Relaxed structures from a DFT study of one Al atom on free-standing monolayer 1H-MoS2 with three empty S columns about one ring

They can include metastable forms and reference structures, such as a clean host or a free molecule. Learned potentials proposed many of the starting structures, and made any amorphous part.

A slab (Mo27S48), relaxed in r2SCAN+rVV10:
75
Lattice="14.2758 8.2421 0 -14.2758 8.2421 0 0 0 17" pbc="T T F"
S -0.007 3.308 6.907
S -11.331 6.572 6.917
S 11.324 6.575 6.917
S -3.139 3.53 6.952
S 3.127 3.528 6.952
S -1.579 6.292 6.962
S 1.567 6.291 6.962
S -7.99 6.43 6.955
S -4.761 6.376 6.95
S 4.75 6.375 6.951
S 7.98 6.43 6.956
S -3.155 9.14 6.952
S -0.006 9.116 6.956
S 3.143 9.139 6.952
S -9.616 9.164 6.954
S -6.345 9.161 6.951
S 6.334 9.16 6.951
S 9.604 9.164 6.953
S -7.917 11.902 6.954
S 4.678 11.949 6.961
S 7.905 11.902 6.953
S -4.688 11.951 6.961
S -1.515 11.983 6.963
S 1.504 11.983 6.963
Mo -0.012 1.634 8.5
Mo -1.565 4.404 8.5
Mo 1.553 4.403 8.5
Mo -4.756 4.531 8.5
Mo 4.745 4.53 8.5
Mo -0.006 7.247 8.5
Mo -6.362 7.318 8.5
Mo -3.162 7.276 8.5
Mo 3.151 7.276 8.5
Mo 6.351 7.318 8.5
Mo -9.616 7.351 8.5
Mo 9.606 7.352 8.5
Mo -12.709 7.539 8.5
Mo 12.698 7.549 8.5
Mo -11.23 9.964 8.5
Mo 11.217 9.966 8.5
Mo -7.95 10.069 8.5
Mo -4.734 10.084 8.5
Mo -1.571 10.076 8.5
Mo 1.56 10.076 8.5
Mo 4.723 10.083 8.5
Mo 7.938 10.069 8.5
Mo -6.31 12.836 8.5
Mo 6.299 12.836 8.5
Mo -3.073 12.913 8.5
Mo 3.064 12.911 8.5
Mo -0.005 12.964 8.5
S -3.139 3.53 10.048
S 3.127 3.529 10.048
S -1.579 6.292 10.038
S 1.567 6.291 10.038
S -7.99 6.43 10.045
S -4.761 6.376 10.05
S 4.75 6.375 10.049
S 7.98 6.43 10.044
S -3.155 9.14 10.048
S -0.006 9.116 10.044
S 3.143 9.139 10.048
S -9.616 9.164 10.046
S -6.345 9.161 10.049
S 6.334 9.16 10.049
S 9.604 9.164 10.047
S -7.917 11.902 10.046
S 4.678 11.949 10.039
S 7.905 11.902 10.047
S -4.688 11.951 10.039
S -1.515 11.983 10.037
S 1.504 11.983 10.037
S -0.007 3.308 10.093
S -11.332 6.572 10.083
S 11.324 6.575 10.083

A slab (AlMo27S48, net moment 1 μB), relaxed in r2SCAN+rVV10:
76
Lattice="14.2758 8.2421 0 -14.2758 8.2421 0 0 0 17" pbc="T T F"
S 0.034 3.324 6.638
S -11.365 6.581 6.639
S -2.964 14.754 6.65
S -3.118 3.501 6.678
S 3.155 3.552 6.658
S -1.568 6.284 6.673
S 1.583 6.308 6.673
S -8.005 6.431 6.673
S -4.757 6.362 6.666
S 4.766 6.391 6.661
S 7.989 6.424 6.665
S -6.342 9.145 6.662
S -3.146 9.127 6.666
S 0.001 9.121 6.666
S 9.63 9.146 6.664
S -9.607 9.17 6.658
S 3.148 9.154 6.665
S 6.348 9.167 6.666
S -7.908 11.899 6.661
S -4.702 11.919 6.665
S 7.916 11.896 6.666
S -1.524 11.98 6.663
S 1.49 12.004 6.677
S 4.675 11.955 6.673
Mo 0.228 1.561 8.208
Mo -1.537 4.396 8.211
Mo 1.575 4.423 8.212
Mo -4.743 4.519 8.213
Mo 4.766 4.547 8.212
Mo -6.364 7.309 8.213
Mo -3.154 7.263 8.213
Mo 0.003 7.252 8.212
Mo 3.165 7.29 8.213
Mo 6.365 7.324 8.212
Mo 9.617 7.329 8.213
Mo -9.642 7.366 8.212
Mo -12.795 7.633 8.206
Mo 11.241 9.91 8.208
Mo -11.189 10.006 8.217
Mo -7.939 10.067 8.212
Mo -4.734 10.064 8.212
Mo -1.566 10.075 8.212
Mo 1.558 10.088 8.213
Mo 4.73 10.092 8.213
Mo 7.959 10.062 8.212
Mo -6.305 12.825 8.21
Mo 6.298 12.833 8.212
Mo -3.104 12.878 8.213
Mo 3.055 12.926 8.211
Mo -0.057 12.993 8.207
Mo -1.484 15.609 8.234
S -3.116 3.5 9.737
S 1.49 12.006 9.736
S 0.041 3.317 9.778
S 3.158 3.563 9.763
S -1.567 6.282 9.751
S 1.583 6.308 9.753
S -8.006 6.43 9.753
S -4.758 6.363 9.761
S 4.767 6.39 9.762
S 7.988 6.423 9.758
S -11.369 6.591 9.777
S -6.342 9.147 9.762
S -3.146 9.127 9.758
S 0.001 9.12 9.758
S 9.626 9.142 9.755
S -9.596 9.167 9.763
S 3.148 9.154 9.76
S 6.348 9.167 9.758
S -7.906 11.901 9.76
S -4.703 11.92 9.758
S 7.915 11.896 9.758
S -1.529 11.978 9.755
S 4.673 11.957 9.751
S -2.986 14.741 9.803
Al -0.145 16.379 10.362

A slab (AlMo27S48, net moment 1 μB), relaxed in r2SCAN+rVV10:
76
Lattice="14.2758 8.2421 0 -14.2758 8.2421 0 0 0 17" pbc="T T F"
S -0.06 3.478 6.811
S -3.177 3.606 6.825
S 1.568 6.324 6.849
S -8.013 6.439 6.848
S -4.798 6.429 6.836
S -1.616 6.401 6.823
S -0.014 9.143 6.837
S 3.167 9.115 6.836
S 6.377 9.133 6.846
S -3.178 9.201 6.846
S 1.533 11.934 6.826
S 4.735 11.886 6.823
S 7.91 11.902 6.836
S 2.984 14.694 6.811
S 3.106 3.529 6.884
S 6.354 3.669 6.882
S 4.775 6.365 6.864
S 8.041 6.445 6.887
S 11.416 6.593 6.888
S -9.666 9.168 6.884
S -6.376 9.197 6.865
S 9.65 9.181 6.858
S -4.674 11.985 6.887
S -1.499 12.013 6.86
Mo -3.05 1.849 8.411
Mo -0.37 1.787 8.41
Mo 1.517 4.464 8.4
Mo 4.731 4.535 8.419
Mo -4.785 4.584 8.383
Mo -1.622 4.553 8.372
Mo 7.981 4.609 8.425
Mo -9.649 7.325 8.4
Mo -6.392 7.345 8.396
Mo -3.194 7.342 8.386
Mo -0.02 7.292 8.382
Mo 3.163 7.277 8.396
Mo 6.386 7.315 8.413
Mo 9.677 7.392 8.432
Mo -11.275 9.972 8.427
Mo 4.759 10.048 8.385
Mo -7.983 10.073 8.419
Mo -4.748 10.117 8.413
Mo -1.57 10.102 8.399
Mo 1.576 10.051 8.384
Mo 7.962 10.075 8.398
Mo 3.132 12.805 8.372
Mo 6.304 12.822 8.381
Mo -3.037 12.93 8.433
Mo 0.077 12.925 8.412
Mo 1.374 15.281 8.412
Mo 12.903 7.458 8.483
S 3.081 3.543 9.946
S -3.179 3.642 9.944
S 1.555 6.334 9.935
S -8.011 6.422 9.935
S -4.791 6.421 9.938
S -1.615 6.394 9.933
S -9.665 9.139 9.947
S -0.004 9.133 9.936
S 3.164 9.126 9.938
S 1.564 11.914 9.944
S 4.729 11.889 9.933
S 7.906 11.915 9.935
S -0.123 3.514 9.965
S 6.349 3.667 9.965
S 4.763 6.381 9.956
S 8.026 6.452 9.962
S 11.386 6.577 10.016
S -6.368 9.178 9.956
S -3.165 9.18 9.951
S 6.366 9.154 9.95
S 9.634 9.206 9.961
S -4.676 11.969 9.963
S -1.486 11.986 9.961
S 2.987 14.621 9.966
Al 0.512 0.298 10.189

A slab (AlMo27S48, net moment 1 μB), relaxed in r2SCAN+rVV10:
76
Lattice="14.2758 8.2421 0 -14.2758 8.2421 0 0 0 17" pbc="T T F"
S 3.166 3.677 6.949
S -9.518 9.179 6.927
S 1.56 11.891 6.928
S -1.517 11.98 6.949
S 2.919 14.696 6.87
S -0.035 3.334 7
S -3.151 3.576 6.979
S -6.367 3.682 6.971
S 6.394 3.696 6.968
S -1.585 6.327 6.986
S 1.571 6.305 7.002
S -4.775 6.403 6.965
S 4.791 6.428 6.97
S -8.032 6.455 6.97
S 8.028 6.46 6.983
S 11.388 6.601 6.964
S 0.001 9.109 6.97
S 3.173 9.124 6.965
S -6.305 9.176 6.956
S -3.143 9.155 6.965
S 6.367 9.176 6.97
S 9.619 9.185 6.972
S 4.717 11.915 6.955
S -4.657 11.977 6.985
Mo 1.102 15.167 8.284
Mo -3.075 1.785 8.539
Mo 3.28 1.899 8.504
Mo 1.568 4.429 8.547
Mo -1.583 4.469 8.54
Mo -4.773 4.571 8.522
Mo 4.777 4.597 8.509
Mo 8.002 4.619 8.519
Mo -6.376 7.341 8.508
Mo -3.173 7.304 8.521
Mo -0.008 7.269 8.53
Mo 3.178 7.292 8.527
Mo 6.391 7.348 8.524
Mo -9.676 7.397 8.49
Mo 9.645 7.39 8.539
Mo 1.583 10.039 8.512
Mo -7.901 10.081 8.495
Mo -4.711 10.103 8.514
Mo -1.556 10.085 8.513
Mo 4.749 10.079 8.52
Mo 7.953 10.097 8.525
Mo 3.103 12.843 8.479
Mo 6.289 12.846 8.508
Mo -3.038 12.922 8.528
Mo 0.078 12.892 8.477
Mo -0.359 1.626 8.586
Mo 12.755 7.584 8.57
Al -12.629 8.755 9.901
S -8.05 6.458 10.031
S 2.776 14.786 10.019
S -0.059 3.397 10.13
S -3.167 3.591 10.087
S 3.196 3.639 10.097
S -6.381 3.692 10.066
S -1.594 6.345 10.074
S 1.576 6.32 10.067
S -4.787 6.412 10.069
S 4.792 6.415 10.075
S 8.016 6.453 10.066
S 11.332 6.57 10.127
S 0.001 9.127 10.068
S 3.168 9.137 10.076
S -9.514 9.178 10.074
S -6.32 9.177 10.059
S -3.143 9.163 10.068
S 6.361 9.181 10.076
S 9.609 9.192 10.09
S -7.885 11.922 10.053
S 1.558 11.931 10.056
S 4.697 11.943 10.055
S -4.662 11.965 10.058
S -1.49 11.984 10.064

A slab (AlMo27S48, net moment 1 μB), relaxed in r2SCAN+rVV10:
76
Lattice="14.2758 8.2421 0 -14.2758 8.2421 0 0 0 17" pbc="T T F"
S -3.136 3.567 6.949
S 11.273 6.61 6.869
S 9.524 9.189 6.929
S -1.563 11.895 6.925
S 1.608 11.905 6.948
S 0.029 3.323 6.965
S 3.15 3.564 6.973
S -6.382 3.688 6.971
S -1.569 6.289 6.985
S 1.586 6.303 6.984
S -4.771 6.388 6.965
S 4.769 6.384 6.971
S 7.965 6.444 6.955
S -7.999 6.453 6.986
S -11.367 6.607 7.002
S -3.172 9.115 6.956
S 0.009 9.099 6.968
S 3.178 9.122 6.971
S -9.597 9.185 6.979
S -6.338 9.177 6.965
S 6.321 9.176 6.965
S -7.898 11.917 6.972
S -4.665 11.971 6.97
S 4.68 11.973 7.002
Mo 12.592 7.948 8.282
Mo -1.561 4.414 8.528
Mo 1.583 4.438 8.54
Mo -4.759 4.549 8.514
Mo -7.971 4.617 8.53
Mo 4.773 4.55 8.526
Mo 7.986 4.617 8.508
Mo 0.005 7.246 8.519
Mo -6.358 7.339 8.521
Mo -3.166 7.272 8.514
Mo 3.174 7.277 8.525
Mo 6.36 7.334 8.521
Mo -9.609 7.381 8.541
Mo 9.577 7.377 8.479
Mo -11.187 10.015 8.54
Mo -1.59 10.045 8.494
Mo 1.598 10.05 8.509
Mo 11.133 9.972 8.477
Mo -7.925 10.092 8.522
Mo -4.725 10.094 8.508
Mo 4.732 10.088 8.527
Mo 7.909 10.096 8.512
Mo 0.009 12.694 8.502
Mo -3.026 12.924 8.489
Mo 3.057 12.913 8.547
Mo 0.197 1.649 8.571
Mo -12.683 7.745 8.587
Al -0.371 14.802 9.899
S 11.425 6.688 10.017
S -4.653 11.986 10.03
S 0.029 3.387 10.128
S -3.147 3.542 10.064
S 3.162 3.568 10.091
S -6.366 3.679 10.068
S -1.578 6.298 10.059
S 1.586 6.318 10.067
S -4.763 6.384 10.068
S 4.776 6.386 10.077
S 8.001 6.447 10.055
S -7.979 6.452 10.075
S -11.299 6.597 10.131
S -3.163 9.128 10.059
S -0.004 9.112 10.053
S 3.165 9.129 10.075
S -9.577 9.191 10.088
S -6.324 9.184 10.069
S 6.335 9.174 10.077
S 9.56 9.171 10.056
S -7.882 11.923 10.067
S -1.565 11.893 10.073
S 1.558 11.9 10.096
S 4.691 11.961 10.068

A slab (AlMo27S48, net moment 1 μB), relaxed in r2SCAN+rVV10:
76
Lattice="14.2758 8.2421 0 -14.2758 8.2421 0 0 0 17" pbc="T T F"
S -3.162 3.684 6.946
S 9.516 9.183 6.923
S -1.555 11.899 6.93
S 1.52 11.988 6.95
S -2.914 14.702 6.869
S 0.039 3.333 7.002
S 3.155 3.581 6.979
S -6.391 3.702 6.967
S 6.371 3.687 6.971
S -1.567 6.309 7.002
S 1.588 6.331 6.985
S -4.787 6.435 6.97
S 4.777 6.408 6.964
S -8.024 6.465 6.983
S 8.034 6.459 6.969
S -11.385 6.607 6.964
S -3.168 9.13 6.965
S 0.002 9.115 6.971
S -9.614 9.19 6.973
S -6.362 9.182 6.97
S 3.145 9.16 6.964
S 6.306 9.181 6.955
S -4.712 11.921 6.956
S 4.661 11.982 6.985
Mo -1.099 15.18 8.283
Mo 3.08 1.789 8.539
Mo -3.281 1.905 8.498
Mo -1.564 4.431 8.546
Mo 1.587 4.472 8.54
Mo -7.998 4.625 8.519
Mo -4.773 4.602 8.508
Mo 4.777 4.576 8.522
Mo -3.174 7.297 8.526
Mo 0.012 7.273 8.53
Mo 3.176 7.309 8.521
Mo 6.378 7.346 8.507
Mo -9.64 7.396 8.54
Mo -6.386 7.354 8.524
Mo 9.679 7.403 8.489
Mo -1.578 10.045 8.512
Mo -7.948 10.102 8.525
Mo -4.744 10.084 8.52
Mo 1.559 10.091 8.514
Mo 4.714 10.108 8.514
Mo 7.903 10.086 8.493
Mo -6.285 12.851 8.507
Mo -3.099 12.851 8.48
Mo -0.073 12.902 8.479
Mo 3.042 12.927 8.529
Mo 0.369 1.623 8.587
Mo -12.749 7.587 8.572
Al 12.628 8.772 9.899
S 8.053 6.464 10.03
S -2.773 14.795 10.017
S 0.063 3.397 10.131
S -3.192 3.642 10.094
S 3.171 3.596 10.087
S 6.385 3.698 10.066
S -1.572 6.323 10.066
S 1.597 6.348 10.074
S -4.788 6.419 10.074
S 4.79 6.417 10.069
S -8.011 6.458 10.066
S -11.326 6.574 10.129
S -3.163 9.142 10.076
S 0.002 9.132 10.068
S -9.605 9.198 10.09
S -6.356 9.187 10.077
S 3.146 9.168 10.067
S 6.323 9.183 10.058
S 9.516 9.185 10.072
S -4.693 11.949 10.055
S -1.553 11.939 10.056
S 7.889 11.927 10.052
S 1.493 11.99 10.065
S 4.666 11.969 10.059

A slab (AlMo27S48, net moment 1 μB), relaxed in r2SCAN+rVV10:
76
Lattice="14.2758 8.2421 0 -14.2758 8.2421 0 0 0 17" pbc="T T F"
S 0.032 3.44 6.886
S 3.186 3.649 6.95
S 11.274 6.513 6.889
S -11.352 6.618 6.911
S -9.502 9.169 6.917
S 9.503 9.178 6.937
S -1.555 11.968 6.945
S -3.2 3.583 6.968
S 6.384 3.699 6.955
S -1.585 6.276 7.014
S 1.569 6.318 7.018
S -4.779 6.396 6.997
S 4.75 6.448 6.977
S -8.029 6.463 7.018
S 7.958 6.465 6.962
S -3.139 9.12 6.982
S 0 9.116 7.003
S -6.304 9.156 6.962
S 3.12 9.183 7.006
S 6.28 9.221 6.99
S -4.707 11.933 6.961
S 7.857 11.946 7.002
S 1.483 12.019 6.984
S 4.618 12.007 7.025
Al -0.519 1.587 8.102
Mo 1.147 15.565 8.315
Mo -1.581 4.368 8.518
Mo 1.611 4.423 8.538
Mo -4.787 4.562 8.543
Mo 4.795 4.604 8.518
Mo 7.976 4.62 8.502
Mo -6.374 7.342 8.543
Mo -3.166 7.273 8.548
Mo -9.647 7.438 8.542
Mo 6.341 7.37 8.526
Mo 9.584 7.379 8.497
Mo 11.067 9.995 8.484
Mo -10.978 10.097 8.541
Mo -7.874 10.103 8.503
Mo -4.719 10.082 8.519
Mo -1.573 10.077 8.528
Mo 7.89 10.099 8.532
Mo -3.114 12.892 8.499
Mo -0.079 12.99 8.488
Mo 2.997 13.004 8.529
Mo -1.472 15.46 8.45
Mo -8.024 4.634 8.557
Mo -0.01 7.245 8.555
Mo 3.147 7.315 8.55
Mo 1.536 10.112 8.551
Mo 4.681 10.135 8.559
Mo 1.431 1.069 9.783
S 0.098 3.113 10.034
S -3.177 3.536 10.067
S 3.237 3.65 10.114
S 6.404 3.697 10.056
S -1.579 6.249 10.076
S 1.57 6.299 10.086
S -4.78 6.395 10.097
S 4.772 6.43 10.086
S -8.038 6.474 10.088
S 7.983 6.457 10.051
S 11.304 6.542 10.078
S -11.61 6.829 10.077
S -3.147 9.145 10.083
S -0.02 9.13 10.088
S -9.461 9.214 10.109
S -6.311 9.185 10.081
S 3.115 9.179 10.106
S 6.303 9.203 10.089
S 9.541 9.161 10.071
S 7.87 11.93 10.089
S -4.703 11.953 10.053
S -1.55 11.997 10.054
S 4.605 12.026 10.085
S 1.458 12.06 10.071

A slab (AlMo27S48, net moment 1 μB), relaxed in r2SCAN+rVV10:
76
Lattice="14.2758 8.2421 0 -14.2758 8.2421 0 0 0 17" pbc="T T F"
S 3.163 3.625 6.944
S -6.382 3.696 6.948
S -3.193 3.656 6.928
S 6.37 3.68 6.932
S 1.583 6.338 6.946
S -4.788 6.423 6.942
S 4.779 6.417 6.923
S 8.014 6.447 6.933
S -8.031 6.466 6.942
S -3.159 9.133 6.931
S -0.008 9.112 6.933
S -9.634 9.203 6.935
S -6.364 9.182 6.932
S 3.144 9.161 6.923
S 6.324 9.186 6.925
S 9.527 9.192 6.905
S -4.698 11.932 6.926
S -1.527 11.947 6.912
S 1.51 11.969 6.909
S 4.679 11.958 6.933
S -2.913 14.736 6.869
S 2.921 14.772 6.871
S 0.08 3.252 6.983
S -1.569 6.284 6.97
Al -1.269 1.171 7.1
Mo -1.228 15.361 8.412
Mo 1.329 15.494 8.428
Mo 3.071 1.863 8.523
Mo -1.569 4.407 8.511
Mo 1.601 4.508 8.521
Mo -8.002 4.621 8.481
Mo -4.78 4.603 8.507
Mo 4.79 4.594 8.488
Mo -3.17 7.293 8.493
Mo 0.006 7.266 8.493
Mo 3.172 7.316 8.48
Mo 6.371 7.349 8.473
Mo -9.672 7.393 8.471
Mo -6.394 7.354 8.486
Mo 9.655 7.387 8.454
Mo -7.956 10.095 8.487
Mo -4.74 10.085 8.479
Mo -1.572 10.066 8.478
Mo 1.555 10.082 8.474
Mo 4.716 10.103 8.475
Mo 7.905 10.082 8.492
Mo 10.99 10.134 8.499
Mo -6.291 12.843 8.47
Mo -3.078 12.88 8.46
Mo -0.008 12.93 8.46
Mo 3.053 12.901 8.46
Mo 0.589 1.611 8.718
S 6.386 3.689 10.029
S -1.575 6.302 10.031
S -4.795 6.438 10.045
S 1.599 6.37 10.045
S 4.787 6.428 10.035
S -8.044 6.463 10.015
S 8.03 6.451 9.998
S -3.158 9.149 10.035
S -0.005 9.13 10.029
S -6.357 9.186 10.036
S 3.145 9.169 10.03
S 6.312 9.178 10.03
S -4.687 11.949 10.015
S 7.877 11.933 10.032
S -1.522 11.968 10.021
S 1.512 11.981 10.027
S 4.667 11.966 10.016
S -2.87 14.789 9.998
S 2.864 14.804 10.034
S 0.089 3.422 10.131
S 3.197 3.648 10.072
S -3.191 3.654 10.075
S 9.507 9.146 10.053
S -9.618 9.181 10.051

A slab (AlMo27S48, net moment 1 μB), relaxed in r2SCAN+rVV10:
76
Lattice="14.2758 8.2421 0 -14.2758 8.2421 0 0 0 17" pbc="T T F"
Al -0.514 0.297 6.811
S 0.119 3.518 7.034
S -6.353 3.668 7.034
S -4.766 6.382 7.044
S -8.029 6.452 7.037
S -11.389 6.578 6.984
S -9.636 9.206 7.037
S -6.37 9.155 7.049
S 3.161 9.182 7.049
S 6.365 9.179 7.044
S 1.482 11.988 7.04
S 4.673 11.97 7.037
S -2.991 14.621 7.035
S -3.085 3.544 7.053
S 3.176 3.643 7.055
S 6.366 3.674 7.064
S -1.559 6.336 7.064
S 1.612 6.396 7.066
S 4.787 6.422 7.061
S 8.007 6.423 7.064
S -3.167 9.127 7.062
S 0.001 9.135 7.064
S 9.661 9.14 7.052
S -4.733 11.89 7.067
S -1.567 11.915 7.057
Mo -12.904 7.462 8.518
Mo 0.366 1.79 8.587
Mo 3.047 1.849 8.588
Mo -4.735 4.536 8.58
Mo -1.521 4.466 8.598
Mo -7.985 4.61 8.574
Mo 1.619 4.554 8.627
Mo 4.781 4.585 8.616
Mo -6.389 7.316 8.587
Mo -3.167 7.278 8.603
Mo 0.017 7.293 8.618
Mo 3.191 7.343 8.614
Mo 6.388 7.346 8.603
Mo 9.644 7.325 8.6
Mo -9.681 7.393 8.567
Mo -4.763 10.049 8.615
Mo 11.271 9.972 8.572
Mo -7.966 10.076 8.601
Mo -1.58 10.052 8.617
Mo 1.566 10.104 8.601
Mo 4.745 10.119 8.587
Mo 7.979 10.074 8.58
Mo -6.308 12.823 8.619
Mo -3.137 12.804 8.629
Mo -0.082 12.926 8.589
Mo 3.033 12.931 8.568
Mo -1.378 15.281 8.588
S -3.109 3.53 10.114
S -6.357 3.67 10.118
S -8.044 6.446 10.112
S -4.779 6.365 10.135
S -11.419 6.594 10.112
S -9.654 9.181 10.141
S 6.372 9.198 10.135
S 9.662 9.169 10.115
S 1.496 12.014 10.14
S 4.671 11.987 10.113
S 0.057 3.479 10.188
S 3.173 3.606 10.173
S -1.572 6.325 10.15
S 1.612 6.402 10.176
S 4.795 6.43 10.164
S 8.009 6.44 10.152
S -6.381 9.134 10.154
S -3.17 9.116 10.164
S 0.011 9.144 10.163
S 3.174 9.202 10.154
S -7.914 11.903 10.163
S -4.74 11.886 10.177
S -1.537 11.934 10.175
S -2.988 14.695 10.189
